Relaxed structures from a DFT study of Y in place of Hf at the head-to-tail 90° domain wall on (011) in polar orthorhombic (Pca21) HfO2

They can include metastable forms and reference structures, such as a clean host or a free molecule. Learned potentials proposed many of the starting structures, and made any amorphous part.

The defect with the wall at one place (Hf87O176Y, charge -1), relaxed in r2SCAN+rVV10:
264
Lattice="7.1141 5.2312 0 0 10.4624 0 3.5564 -0.0795 39.3342" pbc="T T T"
O 1.453 3.37 0.317
O 1.453 8.601 0.317
O 4.873 3.721 0.781
O 1.611 6.053 0.82
O 4.873 8.952 0.782
O 1.611 11.284 0.82
Hf 6.69 7.953 0.858
Hf 6.69 13.184 0.858
Hf 3.174 2.466 0.956
O 5.045 6.358 1.004
Hf 3.174 7.697 0.956
O 5.044 11.589 1.004
O 6.79 9.687 2.135
O 6.79 14.918 2.135
O 2.96 4.061 2.509
O 2.96 9.292 2.509
Hf 4.841 5.039 2.621
O 7.162 7.099 2.617
Hf 4.841 10.27 2.621
O 7.162 12.33 2.617
Hf 1.335 5.397 2.771
O 3.2 6.658 2.772
Hf 1.335 10.628 2.771
O 3.2 11.889 2.772
O 4.962 8.54 3.871
O 4.962 13.771 3.871
O 1.153 3.802 4.341
O 1.153 9.034 4.341
Hf 3.004 2.773 4.409
O 5.435 5.92 4.351
Hf 3.004 8.004 4.409
O 5.435 11.151 4.352
O 1.424 1.205 4.618
O 1.424 6.436 4.618
Hf 6.657 7.673 4.558
Hf 6.657 12.904 4.558
O 3.179 4.517 5.625
O 3.179 9.748 5.626
O 3.669 7.141 6.117
O 6.462 9.243 6.122
O 3.668 12.372 6.117
O 6.462 14.475 6.121
Hf 1.204 5.051 6.196
Hf 1.204 10.282 6.197
Hf 4.867 5.387 6.322
Hf 4.867 10.618 6.322
O 6.734 6.617 6.402
O 6.734 11.848 6.402
O 1.384 3.305 7.41
O 1.384 8.536 7.41
O 4.673 3.818 7.889
O 1.889 5.913 7.893
O 4.673 9.049 7.889
O 1.889 11.144 7.893
Hf 6.519 7.999 7.981
Hf 6.519 13.23 7.981
Hf 3.079 2.445 8.103
Hf 3.079 7.676 8.103
O 4.939 6.44 8.179
O 4.939 11.671 8.179
O 6.707 4.493 9.233
O 6.707 9.725 9.233
O 2.897 4.011 9.665
O 7.206 7.117 9.666
O 2.897 9.242 9.665
O 7.206 12.348 9.666
Hf 4.724 5.063 9.761
Hf 4.724 10.295 9.76
Hf 1.304 5.368 9.885
O 3.127 6.628 9.949
Hf 1.303 10.599 9.885
O 3.127 11.86 9.949
O 4.895 3.335 11.001
O 4.895 8.566 11.002
O 1.196 3.77 11.446
O 5.312 5.983 11.444
O 1.196 9.001 11.446
O 5.312 11.214 11.444
Hf 2.973 2.715 11.573
Hf 6.628 7.716 11.639
Hf 2.973 7.947 11.573
Hf 6.628 12.948 11.639
O 1.355 1.152 11.741
O 1.355 6.383 11.74
O 3.165 4.379 13.012
O 3.164 9.611 13.011
O 6.495 4.114 13.058
O 6.495 9.345 13.059
O 3.514 1.782 13.292
O 3.514 7.013 13.292
O 6.584 6.724 13.438
Hf 8.272 10.28 13.352
O 6.584 11.955 13.438
Hf 8.272 15.511 13.353
Hf 4.893 5.363 13.46
Hf 4.892 10.594 13.46
O 1.37 3.318 14.592
O 1.369 8.55 14.591
O 5.069 3.695 15.062
O 8.297 6.002 15.129
O 5.067 8.926 15.061
O 8.299 11.234 15.129
Hf 3.248 2.692 15.181
Hf 3.248 7.922 15.181
O 4.891 6.333 15.321
Hf 6.763 7.651 15.288
O 4.892 11.564 15.321
Hf 6.764 12.881 15.288
O 3.141 4.428 16.415
O 3.141 9.659 16.416
O 6.977 4.01 16.802
O 6.975 9.242 16.799
O 2.748 1.834 16.918
Hf 5.092 4.995 16.941
O 2.748 7.066 16.919
Hf 5.091 10.227 16.941
Hf 8.593 5.356 17.099
O 6.731 6.604 17.091
Hf 8.593 10.586 17.097
O 6.732 11.835 17.091
O 4.962 3.253 18.147
O 4.961 8.485 18.147
O 4.473 5.87 18.65
O 8.775 8.996 18.631
O 8.778 14.231 18.638
Hf 6.918 7.965 18.735
O 4.471 11.102 18.651
Hf 6.92 13.198 18.732
Hf 3.265 2.397 18.879
O 8.502 6.402 18.933
Hf 3.266 7.63 18.88
O 8.504 11.634 18.932
O 6.736 4.489 19.906
O 6.735 9.721 19.902
O 3.465 3.957 20.412
O 6.231 7.105 20.42
O 3.47 9.193 20.418
O 6.227 12.338 20.415
Hf 8.716 5.006 20.521
Hf 8.722 10.233 20.511
Hf 5.045 5.345 20.646
Hf 5.046 10.58 20.646
O 3.183 1.337 20.71
O 3.195 6.568 20.709
O 8.517 8.475 21.678
O 8.525 13.707 21.677
O 5.244 3.786 22.185
O 8.01 5.871 22.194
O 5.264 9.023 22.203
O 8.028 11.104 22.172
Hf 3.386 2.732 22.305
Hf 3.393 7.971 22.299
Hf 6.835 7.617 22.428
Hf 6.826 12.856 22.419
O 4.975 6.415 22.49
O 4.955 11.645 22.486
O 3.173 4.517 23.412
O 3.193 9.739 23.442
O 7.031 3.977 23.931
O 2.66 1.87 23.992
O 2.686 7.116 23.986
O 7.047 9.156 23.989
Hf 5.17 5.01 24.068
Hf 5.189 10.241 24.072
Hf 8.606 5.333 24.217
Hf 8.61 10.569 24.188
O 6.764 11.723 24.193
O 6.758 6.565 24.283
O 4.848 3.296 25.176
O 4.972 8.497 25.261
O 4.511 5.89 25.791
O 8.816 9.002 25.782
O 4.519 11.122 25.791
O 8.911 14.324 25.767
Hf 6.957 7.958 25.865
Y 6.933 13.152 25.872
Hf 3.268 2.384 25.984
Hf 3.282 7.625 25.99
O 8.626 11.567 26.044
O 8.52 6.415 26.083
O 6.767 9.724 27.059
O 6.778 4.543 27.158
O 3.501 3.947 27.576
Hf 8.755 5.002 27.645
O 6.241 7.141 27.589
O 3.501 9.166 27.602
Hf 8.761 10.236 27.642
O 6.217 12.29 27.712
Hf 5.076 5.355 27.774
Hf 5.073 10.577 27.799
O 3.214 1.327 27.859
O 3.203 6.572 27.869
O 8.553 8.483 28.853
O 8.55 13.718 28.879
Hf 3.425 2.716 29.433
O 5.266 3.777 29.394
O 8.066 5.879 29.374
Hf 3.426 7.956 29.434
O 5.284 9.018 29.384
O 8.062 11.085 29.374
O 4.996 6.397 29.648
Hf 6.866 7.621 29.554
Hf 6.854 12.842 29.567
O 4.943 11.618 29.707
O 3.22 4.466 30.66
O 3.221 9.691 30.674
O 7.055 3.963 31.171
Hf 5.206 5.007 31.212
O 9.817 7.108 31.155
O 7.065 9.179 31.16
Hf 5.21 10.232 31.227
O 9.84 12.321 31.151
Hf 8.644 5.343 31.332
Hf 8.647 10.569 31.336
O 6.773 6.571 31.43
O 6.781 11.794 31.437
O 5.012 3.262 32.455
O 5.015 8.488 32.459
O 4.507 5.861 32.929
O 8.834 9.001 32.939
O 4.505 11.096 32.931
O 8.834 14.229 32.937
Hf 6.996 7.943 32.997
Hf 6.993 13.18 32.998
Hf 3.314 2.396 33.115
Hf 3.314 7.624 33.117
O 8.561 6.383 33.21
O 8.565 11.617 33.211
O 6.8 4.434 34.289
O 6.798 9.668 34.282
O 3.491 3.962 34.713
O 6.302 7.068 34.703
O 3.492 9.193 34.713
O 6.301 12.3 34.702
Hf 8.782 5.014 34.78
Hf 8.781 10.247 34.779
Hf 5.087 5.32 34.898
Hf 5.088 10.552 34.9
O 3.253 1.353 34.978
O 3.255 6.584 34.978
O 8.606 8.528 36.06
O 8.608 13.758 36.062
O 5.189 3.722 36.497
O 8.187 5.932 36.48
O 5.191 8.954 36.496
O 8.184 11.163 36.48
Hf 3.415 2.666 36.588
Hf 3.417 7.897 36.589
Hf 6.872 7.667 36.655
Hf 6.872 12.9 36.655
O 5.023 6.33 36.766
O 5.023 11.562 36.766
O 6.998 4.051 38.124
O 6.998 9.281 38.126
O 10.333 9.551 38.075
O 10.334 14.782 38.075
O 9.984 6.964 38.319
O 9.984 12.195 38.319
Hf 5.223 5.005 38.372
Hf 5.224 10.237 38.373
Hf 8.605 5.313 38.469
O 6.897 6.668 38.465
Hf 8.604 10.545 38.469
O 6.897 11.9 38.465

The defect with the wall at one place (Hf87O176Y, charge -1), relaxed in r2SCAN+rVV10:
264
Lattice="7.1141 5.2312 0 0 10.4624 0 3.5564 -0.0795 39.3342" pbc="T T T"
O 1.423 3.353 0.275
O 1.423 8.584 0.274
O 4.839 3.726 0.743
O 4.839 8.958 0.745
O 1.607 6.037 0.811
O 1.607 11.268 0.81
Hf 6.659 7.955 0.864
Hf 6.66 13.185 0.864
Hf 3.144 2.453 0.969
O 5.015 6.365 1.004
Hf 3.144 7.684 0.969
O 5.016 11.596 1.003
O 6.766 9.692 2.099
O 6.766 14.922 2.097
O 2.931 4.042 2.484
O 2.93 9.275 2.484
Hf 4.816 5.027 2.625
O 7.158 7.098 2.603
Hf 4.816 10.26 2.625
O 7.158 12.329 2.604
Hf 1.315 5.387 2.78
O 3.174 6.637 2.773
Hf 1.313 10.62 2.779
O 3.175 11.867 2.772
O 4.946 8.517 3.828
O 4.948 13.745 3.829
O 1.128 3.798 4.319
O 5.435 5.902 4.333
O 1.127 9.033 4.319
O 5.432 11.134 4.338
Hf 2.989 2.763 4.417
Hf 2.986 8 4.413
O 1.405 1.205 4.614
O 1.403 6.435 4.617
Hf 6.639 7.66 4.565
Hf 6.641 12.889 4.564
O 3.173 4.521 5.573
O 3.172 9.758 5.582
O 3.682 7.144 6.095
O 6.435 9.219 6.103
O 3.676 12.37 6.109
O 6.435 14.456 6.103
Hf 1.194 5.028 6.197
Hf 1.192 10.27 6.198
Hf 4.852 5.383 6.33
Hf 4.857 10.609 6.336
O 6.719 6.592 6.395
O 6.72 11.821 6.4
O 1.377 3.261 7.346
O 1.389 8.508 7.342
O 4.635 3.831 7.886
O 1.95 5.871 7.856
O 4.646 9.046 7.874
O 1.892 11.12 7.887
Hf 6.508 7.992 7.984
Hf 6.51 13.234 7.969
Hf 3.065 2.423 8.118
Hf 3.07 7.65 8.105
O 4.94 6.445 8.17
O 4.928 11.674 8.188
O 6.704 4.499 9.193
O 6.706 9.739 9.156
O 2.8 3.973 9.631
O 7.312 12.338 9.552
O 7.225 7.131 9.674
O 2.865 9.2 9.657
Hf 4.695 5.035 9.758
Hf 4.716 10.262 9.764
Hf 1.288 5.384 9.883
Hf 1.292 10.609 9.907
O 3.159 6.588 9.954
O 3.124 11.819 9.964
O 4.791 3.323 10.895
O 4.92 8.479 10.92
Hf 2.921 2.78 11.546
O 1.065 3.834 11.473
O 5.444 5.88 11.466
Hf 2.943 7.992 11.546
O 1.168 9.13 11.478
O 5.36 11.055 11.475
Y 6.607 12.927 11.644
Hf 6.612 7.655 11.67
O 1.361 1.224 11.76
O 1.433 6.413 11.751
O 3.142 4.508 12.77
O 3.162 9.719 12.805
O 6.4 9.195 13.25
O 3.643 1.907 13.255
O 6.439 4.049 13.343
O 3.672 7.144 13.256
Hf 8.256 10.285 13.325
Hf 8.285 15.516 13.329
Hf 4.836 5.38 13.454
O 6.7 6.623 13.532
Hf 4.847 10.612 13.455
O 6.724 11.768 13.627
O 1.353 3.3 14.547
O 1.366 8.519 14.553
O 1.901 5.891 15.041
O 1.854 0.679 15.052
O 4.626 3.815 15.055
Hf 6.488 7.992 15.104
O 4.645 9.044 15.066
Hf 6.487 13.222 15.102
Hf 3.048 2.431 15.23
Hf 3.059 7.661 15.222
O 4.927 6.425 15.323
O 4.891 11.671 15.333
O 6.69 9.747 16.331
O 6.684 4.503 16.36
O 2.853 3.994 16.839
O 7.185 7.136 16.826
O 2.853 9.231 16.834
O 7.192 12.364 16.821
Hf 4.703 5.045 16.888
Hf 4.701 10.283 16.886
Hf 8.378 5.379 17.013
Hf 8.385 10.613 16.998
O 3.124 1.383 17.109
O 3.138 6.617 17.101
O 4.893 3.303 18.132
O 4.897 8.539 18.13
O 5.394 5.909 18.602
O 8.188 9.041 18.606
O 5.398 11.139 18.6
O 8.194 14.269 18.611
Hf 2.913 2.756 18.672
Hf 2.919 7.987 18.669
Hf 6.593 7.668 18.789
Hf 6.596 12.899 18.783
O 8.456 6.424 18.884
O 8.463 11.654 18.876
O 3.108 4.477 19.96
O 3.109 9.708 19.96
O 3.604 1.877 20.377
O 6.418 4.004 20.384
O 3.605 7.11 20.377
O 6.418 9.236 20.385
Hf 8.242 10.289 20.45
Hf 8.242 5.055 20.454
Hf 4.821 5.361 20.571
Hf 4.822 10.593 20.57
O 6.655 11.859 20.646
O 6.652 6.626 20.651
O 8.416 8.569 21.734
O 8.416 13.801 21.736
O 4.719 3.762 22.169
O 8.834 5.974 22.155
O 4.719 8.994 22.17
O 8.834 11.205 22.153
Hf 3.036 2.477 22.329
Hf 3.037 7.708 22.329
Hf 6.493 7.937 22.262
Hf 6.493 13.168 22.261
O 4.884 6.37 22.439
O 4.887 11.601 22.438
O 6.688 4.36 23.749
O 2.91 4.091 23.799
O 2.911 9.322 23.799
O 6.689 9.591 23.75
Hf 4.685 5.045 24.046
O 7.038 7.003 23.994
Hf 4.685 10.277 24.046
O 7.037 12.235 23.993
O 3.012 1.477 24.139
Hf 8.417 5.353 24.143
O 3.011 6.709 24.139
Hf 8.417 10.584 24.142
O 4.898 3.331 25.327
O 4.898 8.562 25.327
O 4.741 6.013 25.829
O 8.592 8.91 25.791
O 4.742 11.244 25.829
O 8.592 14.141 25.791
Hf 6.775 7.912 25.868
Hf 6.774 13.142 25.868
Hf 3.177 2.425 25.965
O 8.421 6.316 26.013
Hf 3.177 7.657 25.965
O 8.421 11.547 26.013
O 6.675 4.413 27.146
O 6.675 9.644 27.146
O 3.39 4.019 27.52
O 3.39 9.251 27.519
Hf 8.623 4.997 27.631
O 6.304 7.056 27.628
Hf 8.623 10.229 27.63
O 6.304 12.288 27.628
O 3.152 1.386 27.782
Hf 5.015 5.355 27.781
O 3.151 6.617 27.782
Hf 5.015 10.586 27.781
O 8.503 8.498 28.883
O 8.503 13.729 28.883
Hf 3.346 2.73 29.42
O 5.197 3.759 29.352
O 8.031 5.877 29.363
Hf 3.346 7.961 29.42
O 5.197 8.99 29.352
O 8.031 11.108 29.363
O 4.927 6.392 29.629
Hf 6.808 7.631 29.569
O 4.927 11.624 29.629
Hf 6.808 12.861 29.569
O 3.172 4.473 30.639
O 3.171 9.705 30.639
O 7.002 3.969 31.134
O 9.797 7.098 31.129
O 7.002 9.2 31.134
O 9.797 12.329 31.129
Hf 5.146 5.008 31.208
Hf 5.146 10.239 31.208
Hf 8.597 5.344 31.334
Hf 8.597 10.575 31.334
O 6.73 6.574 31.413
O 6.73 11.805 31.413
O 4.966 3.262 32.424
O 4.966 8.493 32.424
O 4.463 5.87 32.906
O 8.79 9.004 32.902
O 4.463 11.101 32.906
O 8.79 14.236 32.902
Hf 6.944 7.955 32.994
Hf 6.944 13.187 32.994
Hf 3.271 2.401 33.116
Hf 3.271 7.632 33.116
O 8.525 6.395 33.191
O 8.525 11.626 33.191
O 6.757 4.449 34.248
O 6.757 9.68 34.247
O 3.453 3.966 34.679
O 6.259 7.072 34.68
O 3.453 9.198 34.679
O 6.259 12.303 34.68
Hf 8.74 5.019 34.774
Hf 8.739 10.25 34.774
Hf 5.046 5.323 34.899
Hf 5.046 10.555 34.899
O 3.223 1.353 34.963
O 3.222 6.584 34.963
O 8.568 8.522 36.016
O 8.568 13.753 36.016
O 5.153 3.724 36.461
O 8.152 5.938 36.459
O 5.154 8.956 36.461
O 8.152 11.169 36.459
Hf 3.376 2.67 36.587
Hf 3.377 7.901 36.587
Hf 6.836 7.671 36.653
Hf 6.836 12.903 36.653
O 4.994 6.338 36.755
O 4.994 11.569 36.755
O 10.299 9.565 38.026
O 10.299 14.796 38.026
O 6.968 4.068 38.075
O 6.968 9.299 38.075
O 9.949 6.968 38.308
O 9.95 12.199 38.308
Hf 5.191 5.003 38.368
Hf 5.192 10.234 38.367
Hf 8.571 5.317 38.475
O 6.879 6.678 38.454
Hf 8.571 10.549 38.474
O 6.879 11.909 38.454

The defect with the wall at one place (Hf87O176Y, charge -1), relaxed in r2SCAN+rVV10:
264
Lattice="7.1141 5.2312 0 0 10.4624 0 3.5564 -0.0795 39.3342" pbc="T T T"
O 1.451 3.366 0.291
O 1.451 8.597 0.291
O 4.87 3.727 0.76
O 1.618 6.051 0.811
O 4.87 8.959 0.76
O 1.618 11.282 0.811
Hf 6.688 7.958 0.856
Hf 6.688 13.189 0.857
Hf 3.172 2.464 0.958
O 5.042 6.366 1
Hf 3.172 7.695 0.958
O 5.042 11.597 1
O 6.789 9.694 2.113
O 6.789 14.925 2.113
O 2.956 4.059 2.49
O 2.955 9.29 2.49
Hf 4.839 5.039 2.618
O 7.169 7.103 2.606
Hf 4.839 10.27 2.618
O 7.169 12.335 2.607
Hf 1.335 5.398 2.771
O 3.196 6.654 2.768
Hf 1.335 10.63 2.771
O 3.197 11.885 2.768
O 4.961 8.536 3.848
O 4.962 13.767 3.848
O 1.149 3.807 4.324
O 5.441 5.919 4.338
O 1.149 9.039 4.325
O 5.44 11.15 4.339
Hf 3.003 2.776 4.407
Hf 3.003 8.008 4.406
O 1.421 1.211 4.612
O 1.421 6.442 4.612
Hf 6.656 7.674 4.556
Hf 6.656 12.905 4.556
O 3.18 4.526 5.6
O 3.18 9.758 5.602
O 3.674 7.146 6.103
O 6.457 9.242 6.104
O 3.673 12.377 6.104
O 6.457 14.474 6.104
Hf 1.203 5.051 6.194
Hf 1.203 10.283 6.194
Hf 4.867 5.391 6.319
Hf 4.867 10.622 6.32
O 6.731 6.615 6.394
O 6.731 11.846 6.395
O 1.388 3.299 7.382
O 1.387 8.532 7.382
O 4.664 3.825 7.873
O 1.897 5.913 7.879
O 4.667 9.055 7.872
O 1.895 11.145 7.882
Hf 6.519 8.005 7.975
Hf 6.518 13.238 7.975
Hf 3.079 2.446 8.103
Hf 3.079 7.677 8.101
O 4.936 6.449 8.169
O 4.935 11.68 8.17
O 6.71 4.517 9.185
O 6.71 9.746 9.18
O 2.884 4.011 9.653
O 7.213 7.133 9.658
O 2.889 9.243 9.65
O 7.214 12.364 9.652
Hf 4.723 5.065 9.752
Hf 4.727 10.295 9.751
Hf 1.296 5.38 9.883
O 3.13 6.625 9.943
Hf 1.3 10.609 9.884
O 3.132 11.855 9.948
O 4.899 3.323 10.959
O 4.905 8.558 10.97
O 1.156 3.798 11.426
O 5.342 5.968 11.428
O 1.162 9.024 11.421
O 5.363 11.187 11.425
Hf 2.955 2.741 11.558
Hf 6.621 7.705 11.644
Hf 2.957 7.969 11.556
Hf 6.618 12.942 11.644
O 1.355 1.181 11.736
O 1.353 6.411 11.73
O 3.144 4.42 12.937
O 3.146 9.656 12.923
O 6.472 4.085 13.072
O 6.485 9.301 13.106
O 3.584 1.83 13.246
O 3.537 7.049 13.255
Hf 8.257 10.303 13.347
Hf 8.26 15.518 13.342
O 6.596 6.673 13.447
Hf 4.876 10.582 13.446
O 6.602 11.915 13.44
Hf 4.87 5.35 13.451
O 1.372 3.354 14.57
O 1.353 8.575 14.577
O 5.001 8.9 15.04
O 1.393 0.847 15.058
O 5.04 3.671 15.065
O 8.395 11.286 15.109
Hf 3.205 2.641 15.185
Hf 6.729 7.713 15.228
Hf 3.198 7.863 15.197
O 4.816 6.312 15.295
O 4.882 11.541 15.297
Hf 6.743 12.887 15.275
O 3.124 4.395 16.414
O 3.105 9.622 16.398
O 6.939 9.291 16.725
O 6.967 3.998 16.795
Hf 5.076 4.991 16.924
O 6.752 6.546 16.913
Hf 5.042 10.228 16.943
O 2.815 1.8 16.954
O 2.754 7.022 16.965
Hf 8.588 5.353 17.053
Hf 8.579 10.57 17.107
O 6.737 11.853 17.072
O 4.835 8.547 18.122
O 4.957 3.282 18.186
O 1.732 3.823 18.649
O 4.57 5.91 18.679
Y 6.874 7.902 18.718
O 4.541 11.133 18.697
Hf 6.904 13.185 18.741
O 8.758 14.203 18.658
Hf 3.263 2.397 18.901
O 8.575 6.323 18.91
Hf 3.244 7.62 18.895
O 8.468 11.625 18.962
O 6.744 4.471 19.961
O 6.75 9.737 20.059
O 3.468 3.945 20.486
O 3.462 9.189 20.466
Hf 8.711 10.218 20.527
O 6.234 12.358 20.475
Hf 8.718 15.461 20.523
O 6.221 7.046 20.59
Hf 5.055 5.344 20.682
O 3.189 6.556 20.736
Hf 5.057 10.575 20.663
O 3.171 1.34 20.751
O 8.53 13.71 21.745
O 8.532 8.483 21.779
Hf 3.4 2.724 22.322
O 5.258 3.78 22.269
O 8.04 5.848 22.261
Hf 3.394 7.946 22.322
O 5.237 8.998 22.281
O 8.043 11.104 22.259
Hf 6.831 7.606 22.448
Hf 6.841 12.848 22.44
O 4.971 11.621 22.531
O 4.919 6.381 22.585
O 3.195 9.695 23.547
O 3.198 4.46 23.559
O 2.7 1.857 24.037
O 7.044 3.942 24.043
O 2.675 7.105 24.041
Hf 5.186 4.995 24.111
O 7.033 9.189 24.054
Hf 5.181 10.23 24.098
Hf 8.621 5.337 24.221
Hf 8.617 10.571 24.216
O 6.754 6.56 24.32
O 6.747 11.798 24.314
O 4.985 3.244 25.327
O 4.982 8.48 25.325
O 4.472 5.859 25.817
O 8.821 9 25.826
O 4.474 11.087 25.816
O 8.821 14.235 25.828
Hf 6.969 7.954 25.879
Hf 6.972 13.179 25.878
Hf 3.287 2.382 26
Hf 3.287 7.616 25.999
O 8.537 6.387 26.095
O 8.534 11.614 26.094
O 6.765 4.474 27.094
O 6.767 9.703 27.102
O 3.493 3.95 27.6
O 6.261 7.094 27.591
O 3.491 9.182 27.6
O 6.262 12.325 27.592
Hf 8.753 5.002 27.658
Hf 8.754 10.232 27.658
Hf 5.073 5.339 27.778
Hf 5.073 10.57 27.777
O 3.206 1.336 27.872
O 3.205 6.568 27.872
O 8.552 8.481 28.875
O 8.55 13.713 28.874
Hf 3.425 2.722 29.436
O 5.277 3.773 29.374
O 8.043 5.86 29.368
Hf 3.423 7.953 29.436
O 5.276 9.004 29.375
O 8.045 11.091 29.368
O 4.992 6.389 29.647
Hf 6.857 7.618 29.556
O 4.992 11.62 29.647
Hf 6.857 12.848 29.557
O 3.222 4.474 30.648
O 3.221 9.705 30.648
O 9.833 7.095 31.143
O 9.833 12.326 31.144
O 7.057 3.955 31.152
Hf 5.207 5.006 31.214
O 7.057 9.187 31.152
Hf 5.207 10.237 31.214
Hf 8.643 5.34 31.335
Hf 8.643 10.571 31.335
O 6.778 6.57 31.425
O 6.778 11.8 31.425
O 5.011 3.259 32.435
O 5.01 8.49 32.435
O 4.506 5.865 32.917
O 8.836 9.003 32.919
O 4.506 11.096 32.917
O 8.836 14.234 32.919
Hf 6.992 7.95 32.994
Hf 6.993 13.181 32.994
Hf 3.314 2.396 33.116
Hf 3.314 7.627 33.116
O 8.564 6.39 33.202
O 8.564 11.621 33.202
O 6.798 4.444 34.261
O 6.798 9.675 34.261
O 3.493 3.963 34.695
O 6.297 7.073 34.69
O 3.493 9.194 34.695
O 6.297 12.304 34.69
Hf 8.78 5.017 34.776
Hf 8.78 10.248 34.776
Hf 5.087 5.323 34.898
Hf 5.087 10.554 34.898
O 3.257 1.352 34.97
O 3.257 6.583 34.97
O 8.605 8.524 36.035
O 8.605 13.755 36.035
O 5.191 3.727 36.477
O 8.182 5.934 36.467
O 5.191 8.958 36.477
O 8.182 11.166 36.467
Hf 3.415 2.67 36.585
Hf 3.415 7.902 36.585
Hf 6.871 7.671 36.652
Hf 6.871 12.902 36.652
O 5.025 6.338 36.759
O 5.025 11.569 36.759
O 10.332 9.562 38.045
O 10.332 14.793 38.045
O 6.999 4.06 38.099
O 6.999 9.291 38.099
O 9.979 6.97 38.309
O 9.979 12.201 38.309
Hf 5.224 5.008 38.367
Hf 5.224 10.239 38.367
Hf 8.603 5.318 38.469
O 6.902 6.674 38.457
Hf 8.603 10.549 38.469
O 6.902 11.905 38.457
